Relaxed surfaces of GeInHf2Te2 (P63/mmc)

Miller indices refer to the conventional cell with roughly a = 3.9 Å, c = 22.9 Å. A slab's termination, or an adsorbate's site, needn't be the most stable one. Unless it was free, the lattice is the bulk crystal's, which may come from another functional.

A (0001) slab (4 Ge, 8 Hf, 4 In and 8 Te atoms), relaxed in r2SCAN+rVV10:
24
Lattice="3.9233 0 0 0 6.7954 0 0 0 37.8183" pbc="T T F"
In 0 0.04 7.84
Te 0 2.3 9.907
Te 1.962 5.626 9.917
Hf 1.962 1.136 11.725
Hf 0 4.522 11.798
Ge 0 0.004 13.186
Ge 1.962 3.387 13.2
Hf 0 2.258 14.626
Hf 1.962 5.66 14.629
Te 1.962 1.128 16.474
Te 0 4.526 16.472
In 1.962 3.39 18.917
In 0 6.788 18.901
Te 1.962 1.128 21.346
Te 0 4.526 21.345
Hf 0 2.263 23.189
Hf 1.962 5.656 23.193
Ge 1.962 3.401 24.633
Ge 0 6.785 24.618
Hf 1.962 1.124 26.02
Hf 0 4.534 26.093
Te 0 2.228 27.901
Te 1.962 5.698 27.911
In 1.962 3.438 29.978

A (10-10) slab (8 Ge, 16 Hf, 8 In and 16 Te atoms), relaxed in r2SCAN+rVV10:
48
Lattice="3.9233 0 0 0 22.8183 0 0 0 29.7233" pbc="T T F"
Te 1.962 3.11 7.387
Te 1.962 8.299 7.387
Hf 0 1.804 8.985
Hf 0 9.605 8.985
In 1.962 5.705 9.173
In 1.962 17.114 9.707
Ge 1.962 0.148 9.752
Ge 1.962 11.261 9.752
Hf 0 12.518 11.042
Hf 0 21.709 11.042
Te 0 3.555 11.128
Te 0 7.854 11.128
Te 1.962 14.57 11.662
Te 1.962 19.658 11.662
Hf 1.962 1.605 12.173
Hf 1.962 9.805 12.173
In 0 17.114 12.832
Ge 0 0.155 13.278
Ge 0 11.254 13.278
In 0 5.705 13.512
Hf 1.962 12.849 14.141
Hf 1.962 21.379 14.141
Te 1.962 3.32 14.531
Te 1.962 8.089 14.531
Te 0 14.729 15.192
Te 0 19.498 15.192
Hf 0 1.44 15.582
Hf 0 9.969 15.582
In 1.962 17.114 16.211
Ge 1.962 11.564 16.445
Ge 1.962 22.663 16.445
In 1.962 5.705 16.891
Hf 0 13.014 17.55
Hf 0 21.214 17.55
Te 0 3.16 18.061
Te 0 8.249 18.061
Te 1.962 14.964 18.595
Te 1.962 19.263 18.595
Hf 1.962 1.109 18.682
Hf 1.962 10.3 18.682
In 0 5.705 20.016
Ge 0 11.557 19.971
Ge 0 22.67 19.971
In 0 17.114 20.55
Hf 1.962 13.213 20.739
Hf 1.962 21.014 20.739
Te 0 14.519 22.336
Te 0 19.708 22.336

A (10-13) slab (8 Ge, 16 Hf, 8 In and 16 Te atoms), relaxed in r2SCAN+rVV10 with the first 29 atoms held:
48
Lattice="3.9233 0 0 1.9617 24.9914 0 0 0 31.1192" pbc="T T F"
Hf 1.962 22.604 12.007
Hf 1.962 6.8 12.39
Hf 3.923 9.877 12.524
Ge 3.923 20.834 12.457
Hf 1.962 19.065 12.907
In 1.962 14.24 13.233
Te 3.923 16.915 13.187
Te 1.962 4.188 13.704
Ge 3.923 7.645 14.008
Te 1.962 11.103 14.312
In 1.962 1.051 14.784
Te 1.962 23.368 14.829
Hf 3.923 21.218 15.11
Hf 3.923 5.414 15.493
Hf 1.962 8.491 15.627
Ge 1.962 19.448 15.56
Hf 3.923 17.679 16.01
In 3.923 12.854 16.335
Te 1.962 15.529 16.29
Te 3.923 2.802 16.807
Ge 1.962 6.26 17.111
Te 3.923 9.717 17.415
Te 3.923 21.982 17.932
In 1.962 24.657 17.886
Hf 1.962 19.832 18.212
Hf 1.962 4.028 18.595
Hf 3.923 7.105 18.729
Ge 3.923 18.063 18.662
Hf 1.962 16.293 19.112
Te 1.962 7.722 7.404
Te 3.923 0.764 8.098
In 1.962 4.804 8.123
Hf 3.923 23.901 9.127
Ge 1.962 22.108 9.243
Hf 3.923 8.117 9.47
Hf 3.923 20.387 9.948
Te 1.962 18.296 10.019
Te 3.923 5.555 10.56
In 3.923 2.142 10.801
Ge 1.962 9.257 10.864
Te 3.923 24.802 11.764
In 1.962 12.399 18.936
Ge 3.923 4.679 20.246
Te 3.923 14.558 20.292
Te 1.962 8.458 20.526
Hf 1.962 5.871 21.6
In 3.923 9.059 22.972
Te 3.923 6.168 23.683

A (10-13) slab (12 Ge, 24 Hf, 12 In and 24 Te atoms), relaxed in r2SCAN+rVV10 with the first 29 atoms held:
72
Lattice="3.9233 0 0 1.9617 24.9914 0 0 0 37.3236" pbc="T T F"
Hf 3.923 21.218 15.11
Hf 3.923 5.414 15.493
Hf 1.962 8.491 15.627
Ge 1.962 19.448 15.56
Hf 3.923 17.679 16.01
In 3.923 12.854 16.335
Te 1.962 15.529 16.29
Te 3.923 2.802 16.807
Ge 1.962 6.26 17.111
Te 3.923 9.717 17.415
Te 3.923 21.982 17.932
In 1.962 24.657 17.886
Hf 1.962 19.832 18.212
Hf 1.962 4.028 18.595
Hf 3.923 7.105 18.729
Ge 3.923 18.063 18.662
Hf 1.962 16.293 19.112
In 1.962 11.468 19.437
Te 3.923 14.143 19.392
Te 1.962 1.417 19.909
Ge 3.923 4.874 20.213
Te 1.962 8.331 20.517
Te 1.962 20.596 21.034
In 3.923 23.271 20.988
Hf 3.923 18.446 21.314
Hf 3.923 2.643 21.697
Hf 1.962 5.719 21.831
Ge 1.962 16.677 21.764
Hf 3.923 14.907 22.214
Te 1.962 7.759 7.47
Te 3.923 0.774 8.142
In 1.962 4.831 8.159
Hf 3.923 23.909 9.169
Ge 1.962 22.115 9.269
Hf 3.923 8.124 9.543
Te 1.962 18.309 10.004
Hf 3.923 20.412 9.986
Te 3.923 5.552 10.593
In 3.923 2.125 10.852
Ge 1.962 9.232 10.959
Te 3.923 24.784 11.811
Hf 1.962 22.574 12.035
Hf 1.962 6.819 12.433
Ge 3.923 20.842 12.521
Hf 3.923 9.752 12.674
Hf 1.962 19.075 12.853
In 1.962 14.524 13.202
Te 3.923 16.949 13.176
Te 1.962 4.207 13.675
Ge 3.923 7.6 14.061
Te 1.962 11.183 14.255
In 1.962 1.183 14.795
Te 1.962 23.374 14.824
Te 1.962 12.72 22.511
In 3.923 9.843 22.584
Te 1.962 24.952 23.074
Ge 1.962 3.538 23.26
Te 3.923 6.892 23.64
In 1.962 21.635 24.022
Hf 1.962 17.043 24.276
Te 3.923 19.176 24.287
Hf 1.962 1.396 24.658
Hf 3.923 4.305 24.904
Ge 3.923 15.432 25.034
Hf 1.962 13.683 25.103
In 1.962 9.829 25.2
Ge 3.923 1.917 26.373
Te 3.923 11.924 26.36
Te 1.962 5.676 26.707
Hf 1.962 3.081 27.746
In 3.923 6.251 29.153
Te 3.923 3.352 29.834

A (10-11) slab (8 Ge, 16 Hf, 8 In and 16 Te atoms), relaxed in r2SCAN+rVV10 with the first 30 atoms held:
48
Lattice="3.9233 0 0 1.9617 23.0698 0 0 0 32.0063" pbc="T T F"
Te 3.923 18.991 11.778
Te 3.923 7.373 12.338
Hf 1.962 0.582 12.472
In 1.962 16.427 12.541
Hf 3.923 12.034 13.032
Ge 1.962 22.069 13.381
Hf 1.962 9.034 13.73
In 3.923 4.642 14.221
Hf 3.923 20.486 14.29
Te 1.962 13.696 14.424
Te 1.962 2.077 14.984
Ge 3.923 10.284 15.061
Te 1.962 18.491 15.138
Te 1.962 6.872 15.698
Hf 3.923 0.082 15.832
In 3.923 15.926 15.902
Hf 1.962 11.534 16.393
Ge 3.923 21.569 16.742
Hf 3.923 8.534 17.091
In 1.962 4.141 17.582
Hf 1.962 19.985 17.651
Te 3.923 13.195 17.785
Te 3.923 1.577 18.345
Ge 1.962 9.784 18.422
Te 3.923 17.99 18.499
Te 3.923 6.372 19.059
Hf 3.923 22.651 19.193
In 1.962 15.426 19.262
Hf 3.923 11.033 19.753
Ge 1.962 21.068 20.102
Te 1.962 2.473 7.803
In 3.923 6.581 8.648
Te 1.962 8.9 8.586
Hf 3.923 1.03 9.363
In 1.962 4.493 9.937
Ge 3.923 22.4 9.922
Hf 3.923 9.575 10.648
Hf 1.962 21.009 11.081
Te 3.923 2.639 11.647
Ge 1.962 11.037 11.601
Hf 1.962 8.1 20.317
Hf 3.923 19.369 20.85
Te 1.962 12.771 21.17
Ge 3.923 9.11 21.819
Te 1.962 17.669 22.028
Hf 1.962 10.568 22.881
In 3.923 14.193 23.322
Te 3.923 11.504 24.757

A (10-12) slab (8 Ge, 16 Hf, 8 In and 16 Te atoms), relaxed in r2SCAN+rVV10 with the first 30 atoms held:
48
Lattice="3.9233 0 0 0 23.8086 0 0 0 30.9836" pbc="T T F"
Te 0 18.078 11.842
Hf 0 11.014 12.101
In 0 3.528 12.235
In 1.962 15.432 12.235
Hf 1.962 7.946 12.369
Te 1.962 0.881 12.629
Hf 0 22.595 13.187
Te 1.962 12.463 13.715
Ge 0 8.995 13.864
Ge 1.962 20.899 13.864
Te 1.962 5.528 14.013
Hf 0 19.204 14.54
Te 1.962 17.109 15.098
Hf 1.962 10.044 15.358
In 1.962 2.558 15.492
In 0 14.462 15.492
Hf 0 6.976 15.626
Te 0 23.72 15.885
Hf 1.962 21.625 16.443
Te 0 11.493 16.971
Ge 1.962 8.025 17.12
Ge 0 19.93 17.12
Te 0 4.558 17.269
Hf 1.962 18.234 17.797
Te 0 16.139 18.354
Hf 0 9.075 18.614
In 0 1.588 18.748
In 1.962 13.493 18.748
Hf 1.962 6.006 18.882
Te 1.962 22.751 19.142
Te 1.962 8.142 7.342
In 1.962 5.274 8.415
Te 0 1.693 9.205
Hf 0 8.832 9.315
Hf 1.962 23.627 10.106
Ge 1.962 10.167 10.538
Ge 0 21.799 10.467
Te 0 6.427 10.726
Hf 1.962 20.213 11.413
Hf 0 20.616 19.571
Te 1.962 10.593 20.258
Ge 0 6.854 20.445
Ge 1.962 19.03 20.517
Hf 0 17.202 20.878
Hf 1.962 8.188 21.668
Te 1.962 15.327 21.779
In 0 11.746 22.568
Te 0 8.879 23.642

A (20-21) slab (14 Ge, 28 Hf, 14 In and 28 Te atoms), relaxed in r2SCAN+rVV10 with the first 55 atoms held:
84
Lattice="3.9233 0 0 1.9617 45.7629 0 0 0 31.4792" pbc="T T F"
Te 3.923 2.935 11.838
Hf 3.923 32.537 11.77
Te 3.923 7.77 12.198
Ge 1.962 22.503 12.159
Hf 3.923 12.469 12.548
Te 3.923 42.071 12.48
In 1.962 28.192 12.582
Hf 1.962 1.008 12.83
Ge 1.962 33.881 13.006
Hf 3.923 20.991 13.182
In 1.962 39.57 13.43
Hf 1.962 9.529 13.464
Te 3.923 25.691 13.532
Te 1.962 14.229 13.814
Te 3.923 30.525 13.892
Ge 1.962 45.258 13.853
Te 1.962 19.063 14.174
Hf 3.923 35.225 14.242
In 3.923 5.184 14.277
Hf 1.962 23.763 14.524
Ge 3.923 10.873 14.7
Hf 3.923 43.746 14.876
In 3.923 16.562 15.124
Te 1.962 2.683 15.226
Hf 1.962 32.284 15.159
Ge 3.923 22.251 15.547
Te 1.962 36.984 15.508
Te 1.962 7.517 15.586
Hf 1.962 12.217 15.936
Te 1.962 41.819 15.868
In 3.923 27.94 15.971
Hf 3.923 0.755 16.218
Ge 3.923 33.628 16.394
Hf 1.962 20.739 16.57
In 3.923 39.317 16.818
Hf 3.923 9.277 16.853
Te 1.962 25.438 16.92
Te 3.923 13.977 17.203
Ge 3.923 45.006 17.241
Te 1.962 30.273 17.28
Te 3.923 18.811 17.563
Hf 1.962 34.972 17.63
In 1.962 4.932 17.665
Hf 3.923 23.511 17.912
Ge 1.962 10.621 18.088
Hf 1.962 43.494 18.264
In 1.962 16.31 18.512
Hf 3.923 32.032 18.547
Te 3.923 2.431 18.614
Ge 1.962 21.999 18.936
Te 3.923 36.732 18.897
Te 3.923 7.265 18.974
Hf 3.923 11.965 19.324
Te 3.923 41.566 19.257
Hf 1.962 0.503 19.607
Te 1.962 2.206 7.87
Te 1.962 8.682 8.46
In 3.923 4.4 8.63
Hf 3.923 1.099 9.735
Te 1.962 25.557 9.808
In 3.923 28.258 9.908
In 1.962 6.276 10.143
Te 1.962 31.248 10.15
Hf 3.923 9.783 10.273
Ge 3.923 45.257 10.401
Ge 1.962 11.319 11.186
Hf 3.923 24.082 11.326
Hf 1.962 44.004 11.662
Hf 3.923 20.361 19.797
Ge 1.962 33.134 19.902
Hf 1.962 9.079 20.101
Te 1.962 13.8 20.611
Hf 3.923 34.659 20.732
Ge 1.962 44.924 20.777
Te 1.962 18.731 21.088
In 1.962 39.781 21.057
Ge 3.923 10.197 21.525
Hf 3.923 43.274 21.457
Hf 1.962 11.731 22.479
In 3.923 37.781 22.452
In 3.923 15.389 22.645
Te 1.962 35.487 22.744
Te 1.962 41.915 23.085
Te 3.923 12.804 24.278

A (20-23) slab (14 Ge, 28 Hf, 14 In and 28 Te atoms), relaxed in r2SCAN+rVV10 with the first 53 atoms held:
84
Lattice="3.9233 0 0 1.9617 46.761 0 0 0 30.7995" pbc="T T F"
Hf 3.923 11.545 11.843
Hf 3.923 43.635 12.048
Hf 3.923 23.173 12.12
Ge 3.923 33.404 12.084
Hf 1.962 8.503 12.324
In 3.923 4.086 12.498
Te 1.962 29.956 12.474
Te 1.962 41.584 12.75
Ge 1.962 21.529 12.913
Te 1.962 1.474 13.075
In 3.923 38.972 13.327
Te 1.962 13.102 13.352
Hf 1.962 34.555 13.501
Ge 3.923 9.654 13.742
Hf 3.923 19.884 13.706
Hf 1.962 46.184 13.778
Hf 3.923 31.513 13.982
Te 1.962 6.205 14.132
In 1.962 27.096 14.156
Te 1.962 17.833 14.408
Ge 3.923 44.539 14.571
Te 3.923 24.484 14.733
In 3.923 15.221 14.985
Te 3.923 36.112 15.01
Hf 1.962 10.804 15.159
Hf 1.962 22.433 15.436
Ge 1.962 32.664 15.4
Hf 1.962 42.895 15.364
Hf 3.923 7.762 15.64
In 1.962 3.345 15.814
Te 3.923 29.215 15.79
Te 3.923 40.844 16.066
Ge 3.923 20.788 16.229
Te 3.923 0.733 16.391
In 1.962 38.231 16.643
Te 3.923 12.362 16.668
Hf 3.923 33.814 16.817
Hf 1.962 19.144 17.022
Ge 1.962 8.913 17.058
Hf 3.923 45.443 17.094
Hf 1.962 30.772 17.298
Te 3.923 5.464 17.448
In 3.923 26.356 17.472
Te 3.923 17.093 17.724
Ge 1.962 43.798 17.887
Te 1.962 23.743 18.049
In 1.962 14.48 18.301
Te 1.962 35.372 18.326
Hf 3.923 10.064 18.475
Ge 3.923 31.923 18.716
Hf 3.923 42.154 18.68
Hf 3.923 21.692 18.752
Hf 1.962 7.022 18.956
Te 1.962 8.337 7.296
Te 3.923 25.438 7.586
In 1.962 29.364 8.455
In 1.962 5.547 8.578
Te 3.923 31.697 8.778
Hf 1.962 23.89 9.037
Hf 3.923 9.172 9.212
Ge 3.923 22.16 9.471
Te 3.923 2.058 9.62
In 3.923 27.304 9.88
Ge 1.962 10.588 10.342
Hf 1.962 20.703 10.513
Hf 1.962 0.231 10.636
Te 3.923 6.875 10.79
Te 3.923 18.603 10.922
Hf 1.962 32.177 10.884
Ge 1.962 45.182 11.072
Te 1.962 25.308 11.435
In 1.962 16.214 11.69
Ge 1.962 20.134 19.714
Te 1.962 40.424 19.783
Te 1.962 11.698 20.009
Hf 1.962 33.176 19.979
Hf 3.923 18.328 20.171
Ge 3.923 7.995 20.455
In 3.923 36.807 20.494
Te 1.962 16.513 21.19
Hf 1.962 9.404 21.59
Te 3.923 34.056 21.875
In 3.923 13.012 22.231
Te 3.923 10.232 23.511

A (21-34) slab (18 Ge, 36 Hf, 18 In and 36 Te atoms), relaxed in r2SCAN+rVV10 with the first 40 atoms held:
108
Lattice="10.3801 0 0 4.4486 23.3893 0 0 0 28.1343" pbc="T T F"
Te 7.414 13.579 11.864
Hf 3.707 8.699 12.082
Hf 11.863 11.588 12.294
Te 8.156 6.708 12.511
Te 4.449 1.696 12.7
Hf 11.122 23.188 12.711
In 2.224 4.155 12.814
Ge 5.931 10.002 12.814
In 9.639 15.85 12.814
Ge 13.346 21.697 12.814
Te 7.414 18.308 12.929
Hf 5.19 20.206 12.917
Te 3.707 13.297 13.117
Hf 10.38 8.417 13.335
Hf 8.156 11.305 13.546
Te 4.449 6.426 13.764
Te 0.741 1.414 13.952
Hf 7.414 22.906 13.964
In 8.897 3.873 14.067
Ge 2.224 9.72 14.067
In 5.931 15.568 14.067
Ge 9.639 21.415 14.067
Te 3.707 18.026 14.182
Hf 11.863 19.924 14.17
Te 10.38 13.015 14.37
Hf 6.673 8.135 14.588
Hf 4.449 11.023 14.799
Te 11.122 6.144 15.017
Te 7.414 1.132 15.205
Hf 14.087 22.624 15.217
In 5.19 3.591 15.32
Ge 8.897 9.438 15.32
In 12.604 15.286 15.32
Ge 5.931 21.133 15.32
Te 10.38 17.744 15.435
Hf 8.156 19.642 15.423
Te 6.673 12.733 15.623
Hf 2.966 7.853 15.841
Hf 11.122 10.741 16.052
Te 7.414 5.862 16.27
Te 2.331 8.576 7.205
Te 5.275 2.121 8.444
In 2.841 5.798 8.418
Te 8.991 8.037 8.461
Hf 4.475 9.547 8.735
Te 8.07 19.859 8.705
Ge 6.647 11.009 8.934
Ge 14.057 22.523 8.89
In 10.19 16.551 9.099
Hf 7.415 0.508 9.364
Hf 5.624 20.919 9.535
Hf 11.29 9.126 9.713
In 9.362 5.41 9.844
In 7.117 17.356 9.921
Te 5.245 7.217 9.982
Hf 8.745 12.067 10.048
Te 1.585 2.29 10.128
Te 11.046 13.736 10.149
Ge 10.306 22.145 10.249
Hf 3.781 0.471 10.341
Ge 2.936 10.754 10.307
Te 4.302 18.669 10.426
Hf 12.644 20.849 10.534
In 5.781 3.986 10.835
Hf 7.445 8.993 10.782
Te 1.502 6.879 11.241
Hf 5.245 11.787 11.167
Hf 0.034 0.146 11.401
Te 8.188 2.063 11.504
Te 11.038 18.642 11.469
Ge 9.678 10.236 11.57
Ge 6.673 22.049 11.594
Hf 8.831 20.518 11.669
In 12.772 15.974 12.003
In 2.057 3.467 16.131
Ge 12.604 20.781 16.54
Hf 10.446 22.312 16.465
Ge 5.151 9.204 16.565
Te 6.64 17.378 16.63
Te 3.791 0.799 16.665
Hf 4.414 19.295 16.734
Te 2.947 12.561 16.894
Hf 9.584 7.653 16.967
In 9.048 15.455 17.3
Hf 7.383 10.448 17.353
Hf 6.634 21.981 17.6
Te 0.146 0.771 17.708
Ge 11.892 8.687 17.828
Hf 11.048 18.969 17.793
Ge 8.972 20.685 17.886
Te 3.782 5.705 17.985
Te 13.244 17.15 18.006
Hf 6.084 7.373 18.086
In 7.711 2.085 18.213
Te 9.583 12.224 18.152
In 5.466 14.031 18.291
Hf 3.539 10.314 18.421
Hf 13.654 21.911 18.6
Hf 7.414 18.933 18.771
In 4.638 2.89 19.036
Ge 8.182 8.432 19.201
Ge 5.22 20.307 19.244
Hf 10.354 9.894 19.399
Te 11.208 22.971 19.43
Te 5.837 11.404 19.673
In 11.988 13.643 19.717
Te 9.553 17.32 19.69
Te 2.117 10.865 20.929
